Relaxed structures from a DFT study of interstitial N at the (112)[1-10] symmetric tilt grain boundary in C11b MoSi2

They can include metastable forms and reference structures, such as a clean host or a free molecule. Learned potentials proposed many of the starting structures, and made any amorphous part.

A periodic cell (Mo56NSi112), relaxed in r2SCAN with the first 20 atoms held:
169
Lattice="9.056 0 0 4.528 9.0347 0 0 0 28.2001" pbc="T T T"
Mo 1.132 0.516 0
Mo 5.66 0.516 0
Mo 5.66 5.033 0
Mo 10.188 5.033 0
Si 3.396 4.014 1.13
Si 7.924 4.014 1.13
Si 7.924 8.532 1.13
Si 12.452 8.532 1.13
Si 5.66 2.734 1.343
Si 10.188 2.734 1.343
Si 5.66 7.251 1.343
Si 10.188 7.251 1.343
Si 5.66 2.734 26.857
Si 10.188 2.734 26.857
Si 5.66 7.251 26.857
Si 10.188 7.251 26.857
Si 3.396 4.014 27.07
Si 7.924 4.014 27.07
Si 7.924 8.532 27.07
Si 12.452 8.532 27.07
Mo 3.396 1.692 2.203
Mo 7.924 1.692 2.203
Mo 3.396 6.209 2.202
Mo 7.924 6.209 2.202
Si 1.132 0.559 2.744
Si 5.66 0.558 2.744
Si 5.66 5.076 2.743
Si 10.188 5.076 2.744
Si 3.395 3.957 3.555
Si 7.924 3.957 3.555
Si 7.924 8.473 3.555
Si 12.452 8.474 3.555
Mo 5.66 2.821 4.091
Mo 10.188 2.821 4.092
Mo 5.66 7.339 4.092
Mo 10.188 7.339 4.093
Si 3.396 1.702 4.74
Si 7.923 1.702 4.741
Si 3.395 6.219 4.74
Si 7.924 6.219 4.741
Si 1.131 0.552 5.408
Si 5.66 0.552 5.409
Si 5.66 5.069 5.406
Si 10.188 5.069 5.41
Mo 3.395 3.956 6.089
Mo 7.924 3.956 6.089
Mo 7.924 8.474 6.092
Mo 12.451 8.474 6.09
Si 5.66 2.835 6.697
Si 10.188 2.835 6.698
Si 5.659 7.351 6.697
Si 10.188 7.351 6.701
Si 3.395 1.687 7.388
Si 7.924 1.686 7.391
Si 3.396 6.205 7.391
Si 7.924 6.204 7.396
Mo 1.131 0.569 8.013
Mo 5.659 0.569 8.02
Mo 5.661 5.084 8.008
Mo 10.187 5.083 8.017
Si 3.399 3.971 8.687
Si 7.927 3.971 8.686
Si 7.922 8.484 8.684
Si 12.451 8.484 8.685
Si 5.661 2.816 9.333
Si 10.19 2.815 9.341
Si 5.663 7.34 9.346
Si 10.181 7.332 9.362
Mo 3.386 1.706 10.013
Mo 7.937 1.71 10.018
Mo 3.391 6.22 9.998
Mo 7.924 6.213 10.016
Si 1.125 0.577 10.547
Si 5.659 0.561 10.545
Si 5.646 5.079 10.527
Si 10.236 5.071 10.545
Si 7.893 3.951 11.343
Si 7.919 8.479 11.339
Si 3.409 3.972 11.355
Si 12.431 8.473 11.357
Mo 5.656 2.808 11.865
Mo 10.174 7.319 11.914
Mo 5.63 7.361 11.876
Mo 10.227 2.816 11.952
Si 3.456 1.734 12.711
Si 7.899 1.793 12.763
Si 3.388 6.271 12.756
Si 7.772 6.356 12.768
Si 5.625 5.029 12.942
Si 9.773 5.053 12.914
Si 1.116 0.501 12.971
Si 5.679 0.494 12.971
Mo 3.637 3.912 14.1
N 10.666 4.036 14.101
Mo 7.661 4.082 14.1
Mo 7.902 8.527 14.1
Mo 12.447 8.519 14.1
Si 1.116 0.502 15.229
Si 5.679 0.495 15.229
Si 5.625 5.03 15.258
Si 9.772 5.054 15.286
Si 7.898 1.793 15.437
Si 3.388 6.271 15.444
Si 7.772 6.356 15.431
Si 3.457 1.734 15.489
Mo 10.228 2.816 16.248
Mo 5.656 2.808 16.335
Mo 10.174 7.319 16.285
Mo 5.63 7.361 16.324
Si 3.409 3.972 16.846
Si 12.431 8.473 16.843
Si 7.893 3.951 16.857
Si 7.918 8.479 16.861
Si 1.125 0.577 17.653
Si 5.659 0.561 17.655
Si 5.646 5.079 17.673
Si 10.236 5.071 17.655
Mo 3.386 1.706 18.187
Mo 7.937 1.71 18.182
Mo 3.391 6.22 18.202
Mo 7.924 6.213 18.184
Si 10.181 7.332 18.838
Si 5.661 2.816 18.867
Si 10.19 2.815 18.859
Si 5.663 7.34 18.853
Si 3.399 3.971 19.514
Si 7.927 3.971 19.514
Si 7.922 8.484 19.516
Si 12.451 8.484 19.515
Mo 1.131 0.569 20.187
Mo 5.659 0.569 20.18
Mo 5.661 5.084 20.192
Mo 10.187 5.083 20.183
Si 3.395 1.687 20.812
Si 7.924 1.686 20.809
Si 3.396 6.205 20.809
Si 7.924 6.204 20.804
Si 5.66 2.835 21.503
Si 10.188 2.835 21.502
Si 5.659 7.351 21.503
Si 10.188 7.351 21.499
Mo 3.396 3.956 22.111
Mo 7.924 3.956 22.111
Mo 7.925 8.474 22.108
Mo 12.451 8.474 22.11
Si 1.132 0.552 22.792
Si 5.66 0.552 22.791
Si 5.66 5.069 22.794
Si 10.188 5.069 22.79
Si 3.396 1.702 23.459
Si 7.924 1.703 23.459
Si 3.396 6.22 23.46
Si 7.924 6.219 23.459
Mo 5.66 2.821 24.109
Mo 10.188 2.821 24.108
Mo 5.66 7.339 24.108
Mo 10.188 7.34 24.107
Si 3.396 3.957 24.645
Si 7.924 3.957 24.645
Si 7.924 8.473 24.645
Si 12.452 8.474 24.645
Si 1.132 0.559 25.456
Si 5.66 0.558 25.456
Si 5.66 5.076 25.457
Si 10.188 5.076 25.456
Mo 3.396 1.692 25.998
Mo 7.924 1.692 25.997
Mo 3.396 6.209 25.998
Mo 7.924 6.209 25.998

A periodic cell (Mo56NSi112), relaxed in r2SCAN with the first 20 atoms held:
169
Lattice="9.056 0 0 4.528 9.0347 0 0 0 28.2001" pbc="T T T"
Mo 1.132 0.516 0
Mo 5.66 0.516 0
Mo 5.66 5.033 0
Mo 10.188 5.033 0
Si 3.396 4.014 1.13
Si 7.924 4.014 1.13
Si 7.924 8.532 1.13
Si 12.452 8.532 1.13
Si 5.66 2.734 1.343
Si 10.188 2.734 1.343
Si 5.66 7.251 1.343
Si 10.188 7.251 1.343
Si 5.66 2.734 26.857
Si 10.188 2.734 26.857
Si 5.66 7.251 26.857
Si 10.188 7.251 26.857
Si 3.396 4.014 27.07
Si 7.924 4.014 27.07
Si 7.924 8.532 27.07
Si 12.452 8.532 27.07
Mo 3.408 1.697 2.196
Mo 7.936 1.697 2.197
Mo 3.408 6.215 2.196
Mo 7.936 6.214 2.196
Si 1.144 0.565 2.743
Si 5.673 0.565 2.742
Si 5.673 5.083 2.743
Si 10.2 5.082 2.742
Si 3.413 3.967 3.55
Si 7.941 3.966 3.552
Si 7.941 8.483 3.551
Si 12.469 8.483 3.552
Mo 5.679 2.832 4.083
Mo 10.206 2.832 4.084
Mo 5.678 7.349 4.085
Mo 10.206 7.349 4.084
Si 3.417 1.715 4.735
Si 7.945 1.715 4.737
Si 3.417 6.233 4.736
Si 7.945 6.232 4.737
Si 1.156 0.567 5.406
Si 5.685 0.567 5.403
Si 5.684 5.086 5.405
Si 10.212 5.085 5.403
Mo 3.422 3.973 6.076
Mo 7.951 3.972 6.08
Mo 7.95 8.489 6.079
Mo 12.479 8.49 6.079
Si 5.689 2.855 6.693
Si 10.217 2.853 6.693
Si 5.689 7.372 6.698
Si 10.217 7.371 6.694
Si 3.429 1.706 7.376
Si 7.957 1.706 7.386
Si 3.428 6.228 7.387
Si 7.955 6.226 7.388
Mo 1.166 0.588 8.005
Mo 5.695 0.588 7.998
Mo 5.694 5.108 8.001
Mo 10.222 5.107 8
Si 3.435 3.996 8.671
Si 7.961 3.995 8.679
Si 7.959 8.511 8.678
Si 12.491 8.513 8.682
Si 10.226 2.842 9.334
Si 5.708 2.851 9.333
Si 10.226 7.361 9.344
Si 5.697 7.37 9.359
Mo 3.443 1.728 9.975
Mo 7.968 1.724 9.998
Mo 3.44 6.25 9.994
Mo 7.962 6.248 9.996
Si 5.707 0.588 10.523
Si 5.71 5.127 10.539
Si 10.225 5.112 10.53
Si 1.182 0.595 10.563
Si 3.445 4.005 11.32
Si 7.981 4.001 11.343
Si 7.96 8.511 11.337
Si 12.494 8.506 11.349
Mo 5.724 2.862 11.859
Mo 10.239 2.863 11.857
Mo 5.708 7.402 11.918
Mo 10.223 7.367 11.888
Si 3.517 1.831 12.612
Si 7.969 1.803 12.715
Si 3.442 6.323 12.732
Si 7.967 6.33 12.754
Si 5.702 0.528 12.947
Si 10.272 5.041 12.964
Si 5.699 5.054 12.959
Si 1.157 0.628 13.081
Mo 3.511 4.038 14.042
Mo 7.939 4.009 14.094
Mo 8.026 8.526 14.108
Mo 12.397 8.521 14.075
N 1.92 1.09 14.655
Si 5.626 0.455 15.229
Si 5.668 4.989 15.232
Si 10.176 4.969 15.222
Si 3.442 1.774 15.379
Si 7.781 1.831 15.412
Si 3.371 6.267 15.422
Si 7.896 6.298 15.431
Si 0.594 0.383 15.472
Mo 5.639 2.809 16.318
Mo 10.062 2.783 16.34
Mo 10.165 7.3 16.302
Mo 5.614 7.256 16.356
Si 3.326 3.929 16.806
Si 7.899 8.425 16.832
Si 7.889 3.947 16.886
Si 12.356 8.386 16.953
Si 1.135 0.519 17.723
Si 5.613 0.532 17.659
Si 5.611 5.044 17.666
Si 10.134 5.036 17.654
Mo 3.351 1.67 18.157
Mo 7.873 1.656 18.228
Mo 3.35 6.171 18.212
Mo 7.887 6.189 18.212
Si 5.625 2.785 18.857
Si 10.135 2.792 18.864
Si 5.62 7.289 18.877
Si 10.148 7.299 18.854
Si 3.357 3.93 19.517
Si 7.882 3.938 19.527
Si 7.891 8.457 19.519
Si 12.414 8.453 19.543
Mo 1.102 0.538 20.207
Mo 5.615 0.537 20.196
Mo 5.623 5.051 20.201
Mo 10.153 5.053 20.199
Si 3.364 1.657 20.813
Si 7.885 1.663 20.815
Si 3.36 6.174 20.814
Si 7.892 6.179 20.813
Si 5.629 2.808 21.507
Si 10.156 2.812 21.51
Si 5.631 7.325 21.514
Si 10.156 7.327 21.507
Mo 3.368 3.932 22.116
Mo 7.895 3.934 22.122
Mo 7.895 8.45 22.121
Mo 12.424 8.452 22.122
Si 1.107 0.533 22.805
Si 5.633 0.533 22.796
Si 5.635 5.049 22.799
Si 10.162 5.051 22.797
Si 3.374 1.686 23.463
Si 7.902 1.687 23.465
Si 3.374 6.203 23.464
Si 7.902 6.204 23.464
Mo 5.64 2.808 24.115
Mo 10.169 2.808 24.116
Mo 5.64 7.325 24.116
Mo 10.169 7.325 24.115
Si 3.378 3.945 24.648
Si 7.906 3.946 24.65
Si 7.906 8.463 24.648
Si 12.433 8.462 24.65
Si 1.119 0.55 25.463
Si 5.647 0.55 25.46
Si 5.647 5.067 25.461
Si 10.175 5.068 25.46
Mo 3.384 1.688 26
Mo 7.912 1.688 26.001
Mo 3.384 6.205 26.001
Mo 7.912 6.205 26.001

A periodic cell (Mo56NSi112), relaxed in r2SCAN with the first 20 atoms held:
169
Lattice="9.056 0 0 4.528 9.0347 0 0 0 28.2001" pbc="T T T"
Mo 1.132 0.516 0
Mo 5.66 0.516 0
Mo 5.66 5.033 0
Mo 10.188 5.033 0
Si 3.396 4.014 1.13
Si 7.924 4.014 1.13
Si 7.924 8.532 1.13
Si 12.452 8.532 1.13
Si 5.66 2.734 1.343
Si 10.188 2.734 1.343
Si 5.66 7.251 1.343
Si 10.188 7.251 1.343
Si 5.66 2.734 26.857
Si 10.188 2.734 26.857
Si 5.66 7.251 26.857
Si 10.188 7.251 26.857
Si 3.396 4.014 27.07
Si 7.924 4.014 27.07
Si 7.924 8.532 27.07
Si 12.452 8.532 27.07
Mo 3.386 1.688 2.195
Mo 7.914 1.688 2.195
Mo 3.386 6.205 2.196
Mo 7.914 6.205 2.195
Si 1.121 0.55 2.734
Si 5.65 0.55 2.734
Si 5.649 5.068 2.735
Si 10.178 5.068 2.734
Si 3.381 3.946 3.546
Si 7.909 3.946 3.546
Si 7.909 8.462 3.546
Si 12.438 8.462 3.548
Mo 5.645 2.808 4.079
Mo 10.172 2.808 4.078
Mo 5.643 7.325 4.08
Mo 10.174 7.326 4.08
Si 3.378 1.687 4.728
Si 7.906 1.686 4.728
Si 3.378 6.204 4.731
Si 7.906 6.205 4.729
Si 1.113 0.532 5.392
Si 5.639 0.533 5.394
Si 5.639 5.053 5.396
Si 10.167 5.053 5.393
Mo 3.374 3.936 6.07
Mo 7.901 3.936 6.069
Mo 7.9 8.45 6.069
Mo 12.43 8.451 6.079
Si 5.636 2.812 6.681
Si 10.162 2.81 6.675
Si 5.635 7.326 6.684
Si 10.163 7.329 6.686
Si 3.371 1.657 7.363
Si 7.896 1.66 7.369
Si 3.368 6.178 7.387
Si 7.894 6.18 7.377
Mo 1.108 0.536 7.99
Mo 5.629 0.534 7.99
Mo 5.624 5.061 7.996
Mo 10.164 5.06 7.991
Si 3.358 3.93 8.647
Si 7.886 3.943 8.654
Si 7.895 8.449 8.655
Si 12.42 8.453 8.671
Si 5.634 2.789 9.318
Si 10.14 2.782 9.293
Si 5.623 7.307 9.34
Si 10.159 7.307 9.346
Mo 7.874 1.649 9.944
Mo 3.362 1.666 9.968
Mo 3.355 6.15 10.045
Mo 7.891 6.198 9.978
Si 1.09 0.538 10.528
Si 5.634 0.531 10.532
Si 10.143 5.047 10.519
Si 5.65 5.057 10.544
Si 3.41 3.869 11.278
Si 7.866 3.949 11.279
Si 7.881 8.449 11.306
Si 12.42 8.441 11.336
Mo 9.994 2.799 11.803
Mo 5.693 2.785 11.854
Mo 5.636 7.318 11.878
Mo 10.144 7.332 11.89
Si 3.543 1.701 12.678
Si 7.894 1.786 12.775
N 2.621 3.231 12.832
Si 3.385 6.296 12.81
Si 7.84 6.335 12.776
Si 9.918 5.057 12.948
Si 1.046 0.467 12.956
Si 5.724 0.476 12.98
Si 5.63 4.979 12.986
Mo 7.916 4.011 14.119
Mo 12.449 8.529 14.107
Mo 7.902 8.586 14.091
Mo 3.6 4.071 14.362
Si 1.147 0.562 15.234
Si 10.325 5.031 15.201
Si 5.668 0.535 15.255
Si 5.804 5.078 15.272
Si 7.947 1.809 15.474
Si 3.467 6.334 15.51
Si 7.987 6.331 15.475
Si 3.452 1.797 15.555
Mo 5.699 2.857 16.342
Mo 10.215 2.852 16.341
Mo 5.716 7.394 16.332
Mo 10.232 7.368 16.316
Si 3.43 4.004 16.921
Si 7.972 3.994 16.865
Si 7.966 8.505 16.876
Si 12.493 8.504 16.873
Si 1.168 0.591 17.673
Si 5.699 0.587 17.681
Si 5.695 5.12 17.69
Si 10.22 5.107 17.662
Mo 3.431 1.724 18.22
Mo 7.955 1.725 18.214
Mo 3.433 6.249 18.241
Mo 7.963 6.245 18.212
Si 5.693 2.844 18.876
Si 10.216 2.844 18.869
Si 5.694 7.366 18.871
Si 10.22 7.359 18.863
Si 3.425 3.993 19.543
Si 7.954 3.993 19.53
Si 7.955 8.507 19.535
Si 12.482 8.511 19.534
Mo 1.161 0.589 20.21
Mo 5.685 0.588 20.209
Mo 5.69 5.105 20.213
Mo 10.216 5.104 20.208
Si 3.421 1.704 20.831
Si 7.95 1.706 20.823
Si 3.421 6.227 20.829
Si 7.952 6.223 20.823
Si 5.683 2.852 21.515
Si 10.211 2.853 21.513
Si 5.684 7.37 21.516
Si 10.211 7.369 21.514
Mo 3.418 3.971 22.132
Mo 7.946 3.971 22.128
Mo 7.946 8.488 22.129
Mo 12.473 8.489 22.13
Si 1.151 0.567 22.804
Si 5.68 0.567 22.804
Si 5.68 5.084 22.806
Si 10.207 5.084 22.803
Si 3.413 1.714 23.471
Si 7.941 1.714 23.469
Si 3.413 6.231 23.471
Si 7.941 6.231 23.469
Mo 5.675 2.831 24.123
Mo 10.203 2.831 24.122
Mo 5.675 7.349 24.122
Mo 10.203 7.348 24.121
Si 3.41 3.966 24.654
Si 7.938 3.966 24.653
Si 7.938 8.483 24.653
Si 12.466 8.483 24.653
Si 1.142 0.564 25.462
Si 5.67 0.564 25.462
Si 5.67 5.082 25.463
Si 10.198 5.082 25.462
Mo 3.405 1.697 26.007
Mo 7.934 1.697 26.007
Mo 3.405 6.214 26.008
Mo 7.934 6.214 26.007

A periodic cell (Mo56NSi112), relaxed in r2SCAN with the first 20 atoms held:
169
Lattice="9.056 0 0 4.528 9.0347 0 0 0 28.2001" pbc="T T T"
Mo 1.132 0.516 0
Mo 5.66 0.516 0
Mo 5.66 5.033 0
Mo 10.188 5.033 0
Si 3.396 4.014 1.13
Si 7.924 4.014 1.13
Si 7.924 8.532 1.13
Si 12.452 8.532 1.13
Si 5.66 2.734 1.343
Si 10.188 2.734 1.343
Si 5.66 7.251 1.343
Si 10.188 7.251 1.343
Si 5.66 2.734 26.857
Si 10.188 2.734 26.857
Si 5.66 7.251 26.857
Si 10.188 7.251 26.857
Si 3.396 4.014 27.07
Si 7.924 4.014 27.07
Si 7.924 8.532 27.07
Si 12.452 8.532 27.07
Mo 3.396 1.688 2.191
Mo 7.924 1.687 2.196
Mo 3.396 6.204 2.195
Mo 7.924 6.204 2.195
Si 1.131 0.549 2.732
Si 5.661 0.549 2.732
Si 5.66 5.067 2.733
Si 10.188 5.067 2.733
Si 3.396 3.947 3.544
Si 7.924 3.944 3.547
Si 7.924 8.458 3.541
Si 12.452 8.461 3.547
Mo 5.66 2.807 4.077
Mo 10.188 2.807 4.077
Mo 5.659 7.324 4.079
Mo 10.189 7.324 4.079
Si 3.396 1.684 4.715
Si 7.924 1.684 4.73
Si 3.396 6.204 4.729
Si 7.924 6.2 4.725
Si 1.132 0.53 5.389
Si 5.659 0.53 5.389
Si 5.659 5.05 5.393
Si 10.188 5.05 5.393
Mo 3.396 3.936 6.061
Mo 7.924 3.93 6.073
Mo 7.924 8.442 6.059
Mo 12.452 8.449 6.08
Si 5.661 2.811 6.678
Si 10.186 2.811 6.678
Si 5.659 7.322 6.684
Si 10.188 7.322 6.684
Si 3.395 1.661 7.309
Si 7.923 1.658 7.371
Si 3.396 6.168 7.382
Si 7.923 6.168 7.371
Mo 1.123 0.531 7.991
Mo 5.668 0.531 7.991
Mo 5.666 5.063 7.995
Mo 10.181 5.063 7.996
Si 7.923 8.405 8.637
Si 3.396 3.92 8.662
Si 7.923 3.937 8.669
Si 12.452 8.454 8.668
Si 5.665 2.79 9.295
Si 10.181 2.79 9.295
Si 5.657 7.3 9.348
Si 10.19 7.3 9.348
Mo 3.396 1.583 9.818
Mo 7.923 1.677 10
Mo 3.395 6.156 10.023
Mo 7.923 6.179 9.997
Si 1.118 0.505 10.534
Si 5.673 0.505 10.534
Si 5.662 5.039 10.531
Si 10.184 5.039 10.531
Si 7.923 3.938 11.338
Si 7.923 8.44 11.293
Si 12.451 8.461 11.346
N 3.395 2.546 11.569
Si 3.394 4.288 11.662
Mo 5.668 2.786 11.88
Mo 10.178 2.787 11.88
Mo 5.649 7.32 11.904
Mo 10.197 7.32 11.904
Si 7.923 1.791 12.742
Si 7.923 6.304 12.758
Si 3.396 6.394 12.926
Si 1.158 0.487 12.968
Si 5.633 0.487 12.969
Si 5.696 5.015 12.985
Si 10.151 5.015 12.985
Si 3.397 1.855 13.181
Mo 7.923 4.021 14.095
Mo 7.923 8.551 14.102
Mo 12.451 8.591 14.128
Mo 3.396 4.102 14.284
Si 1.116 0.559 15.246
Si 5.675 0.559 15.247
Si 5.656 5.073 15.258
Si 10.192 5.073 15.258
Si 7.924 1.833 15.477
Si 7.924 6.326 15.471
Si 3.396 6.37 15.518
Si 3.396 1.819 15.62
Mo 5.657 2.869 16.347
Mo 10.19 2.869 16.347
Mo 5.664 7.394 16.327
Mo 10.184 7.394 16.327
Si 3.396 4.015 16.934
Si 7.924 3.997 16.874
Si 7.924 8.504 16.881
Si 12.452 8.523 16.882
Si 1.127 0.597 17.685
Si 5.665 0.597 17.685
Si 5.663 5.12 17.688
Si 10.184 5.12 17.688
Mo 3.396 1.731 18.227
Mo 7.924 1.734 18.218
Mo 3.396 6.257 18.232
Mo 7.924 6.251 18.21
Si 5.664 2.851 18.879
Si 10.184 2.851 18.879
Si 5.661 7.369 18.872
Si 10.187 7.369 18.872
Si 7.924 3.999 19.537
Si 7.924 8.512 19.54
Si 12.452 8.518 19.54
Si 3.396 3.999 19.552
Mo 1.134 0.593 20.212
Mo 5.658 0.593 20.212
Mo 5.661 5.111 20.212
Mo 10.187 5.111 20.212
Si 3.396 1.708 20.839
Si 7.924 1.711 20.828
Si 3.396 6.231 20.832
Si 7.924 6.227 20.828
Si 5.661 2.857 21.52
Si 10.187 2.857 21.52
Si 5.66 7.374 21.519
Si 10.188 7.374 21.519
Mo 3.396 3.975 22.133
Mo 7.924 3.975 22.13
Mo 7.924 8.492 22.13
Mo 12.452 8.493 22.131
Si 1.132 0.569 22.808
Si 5.66 0.569 22.808
Si 5.66 5.087 22.809
Si 10.188 5.087 22.809
Si 3.396 1.716 23.475
Si 7.924 1.717 23.472
Si 3.396 6.234 23.474
Si 7.924 6.234 23.472
Mo 5.66 2.833 24.123
Mo 10.188 2.833 24.123
Mo 5.66 7.351 24.122
Mo 10.188 7.351 24.122
Si 3.396 3.968 24.656
Si 7.924 3.967 24.654
Si 7.924 8.484 24.655
Si 12.452 8.485 24.654
Si 1.132 0.565 25.465
Si 5.66 0.565 25.465
Si 5.66 5.083 25.465
Si 10.188 5.083 25.465
Mo 3.396 1.698 26.008
Mo 7.924 1.698 26.007
Mo 3.396 6.215 26.008
Mo 7.924 6.215 26.007

A slab (Mo56NSi112), relaxed in r2SCAN with the first 20 atoms held:
169
Lattice="9.056 0 0 4.528 9.0347 0 0 0 40.27" pbc="T T F"
Si 5.659 2.78 17.809
Si 10.187 2.78 17.809
Si 5.659 7.297 17.809
Si 10.187 7.297 17.809
Si 3.395 4.061 18.023
Si 7.923 4.061 18.023
Si 7.923 8.578 18.023
Si 12.451 8.578 18.023
Mo 1.131 0.563 19.155
Mo 5.659 0.563 19.155
Mo 5.659 5.081 19.155
Mo 10.187 5.081 19.155
Si 3.395 4.065 20.284
Si 7.923 4.065 20.284
Si 7.923 8.582 20.284
Si 12.451 8.582 20.284
Si 5.659 2.782 20.499
Si 10.187 2.782 20.499
Si 5.659 7.3 20.499
Si 10.187 7.3 20.499
N 9.241 1.95 5.799
Si 7.701 1.851 6.526
Si 3.46 2.107 6.541
Si 3.385 6.629 6.5
Si 7.932 6.579 6.521
Mo 10.163 2.702 7.205
Mo 5.655 2.878 7.312
Mo 5.665 7.303 7.292
Mo 10.183 7.347 7.288
Si 3.373 4.007 7.924
Si 7.892 3.995 7.901
Si 7.92 8.492 7.908
Si 12.448 8.52 7.887
Si 5.639 0.616 8.413
Si 10.178 5.121 8.387
Si 1.147 0.55 8.494
Si 5.659 5.132 8.451
Mo 3.382 1.733 9.184
Mo 7.944 1.739 9.164
Mo 7.932 6.245 9.197
Mo 3.387 6.256 9.188
Si 5.657 2.857 9.807
Si 10.187 2.854 9.83
Si 5.657 7.35 9.81
Si 10.19 7.367 9.798
Si 3.395 4 10.472
Si 7.925 4.001 10.465
Si 7.925 8.51 10.468
Si 12.447 8.513 10.461
Mo 1.129 0.596 11.126
Mo 5.659 0.608 11.119
Mo 5.658 5.119 11.14
Mo 10.188 5.119 11.129
Si 3.392 1.726 11.761
Si 7.924 1.721 11.761
Si 3.392 6.245 11.765
Si 7.925 6.244 11.768
Si 5.659 2.869 12.45
Si 10.186 2.869 12.449
Si 10.186 7.39 12.446
Si 5.658 7.389 12.451
Mo 3.394 3.996 13.073
Mo 7.923 3.996 13.07
Mo 7.924 8.515 13.073
Mo 12.449 8.515 13.072
Si 1.13 0.596 13.734
Si 5.658 0.598 13.725
Si 5.658 5.115 13.734
Si 10.187 5.117 13.728
Si 3.395 1.743 14.413
Si 7.922 1.743 14.412
Si 3.394 6.262 14.412
Si 7.923 6.262 14.412
Mo 5.659 2.866 15.062
Mo 10.186 2.867 15.062
Mo 5.658 7.384 15.065
Mo 10.186 7.384 15.064
Si 3.394 4.002 15.599
Si 7.923 4.002 15.598
Si 7.923 8.519 15.598
Si 12.45 8.519 15.597
Si 1.13 0.604 16.404
Si 5.659 0.604 16.402
Si 5.659 5.122 16.404
Si 10.186 5.123 16.402
Mo 3.395 1.739 16.954
Mo 7.922 1.739 16.954
Mo 3.395 6.256 16.954
Mo 7.922 6.256 16.954
Mo 3.395 1.741 21.354
Mo 7.923 1.741 21.354
Mo 3.395 6.259 21.354
Mo 7.923 6.259 21.354
Si 1.131 0.607 21.903
Si 5.659 0.607 21.903
Si 5.659 5.125 21.903
Si 10.187 5.125 21.903
Si 3.395 4.004 22.71
Si 7.923 4.004 22.71
Si 7.923 8.522 22.71
Si 12.451 8.522 22.71
Mo 5.659 2.869 23.245
Mo 10.187 2.869 23.245
Mo 5.659 7.387 23.245
Mo 10.187 7.387 23.245
Si 3.395 1.749 23.897
Si 7.923 1.749 23.897
Si 3.395 6.266 23.897
Si 7.923 6.266 23.897
Si 1.131 0.601 24.573
Si 5.659 0.601 24.573
Si 5.659 5.118 24.573
Si 10.187 5.118 24.573
Mo 3.395 4.002 25.239
Mo 7.923 4.002 25.239
Mo 7.923 8.52 25.239
Mo 12.451 8.52 25.239
Si 5.659 2.879 25.86
Si 10.187 2.879 25.86
Si 5.659 7.397 25.86
Si 10.187 7.397 25.86
Si 3.395 1.732 26.546
Si 7.923 1.732 26.546
Si 3.395 6.249 26.546
Si 7.923 6.249 26.546
Mo 1.131 0.612 27.176
Mo 5.659 0.612 27.176
Mo 5.659 5.13 27.176
Mo 10.187 5.13 27.176
Si 3.395 4.005 27.838
Si 7.923 4.005 27.838
Si 7.923 8.522 27.838
Si 12.451 8.522 27.838
Si 5.659 2.857 28.502
Si 10.187 2.857 28.502
Si 5.659 7.375 28.502
Si 10.187 7.375 28.502
Mo 3.395 1.736 29.139
Mo 7.923 1.736 29.139
Mo 3.395 6.253 29.139
Mo 7.923 6.253 29.139
Si 1.131 0.61 29.79
Si 5.659 0.61 29.79
Si 5.659 5.127 29.79
Si 10.187 5.127 29.79
Si 3.395 3.982 30.467
Si 7.923 3.982 30.467
Si 7.923 8.499 30.467
Si 12.451 8.499 30.467
Mo 5.659 2.867 31.075
Mo 10.187 2.867 31.075
Mo 5.659 7.384 31.075
Mo 10.187 7.384 31.075
Si 3.395 1.734 31.846
Si 7.923 1.734 31.846
Si 3.395 6.251 31.846
Si 7.923 6.251 31.846
Si 1.131 0.611 32.333
Si 5.659 0.611 32.333
Si 5.659 5.128 32.333
Si 10.187 5.128 32.333
Mo 3.395 3.945 32.977
Mo 7.923 3.945 32.977
Mo 7.923 8.463 32.977
Mo 12.451 8.463 32.977
Si 5.659 3.277 33.77
Si 10.187 3.277 33.77
Si 5.659 7.794 33.77
Si 10.187 7.794 33.77
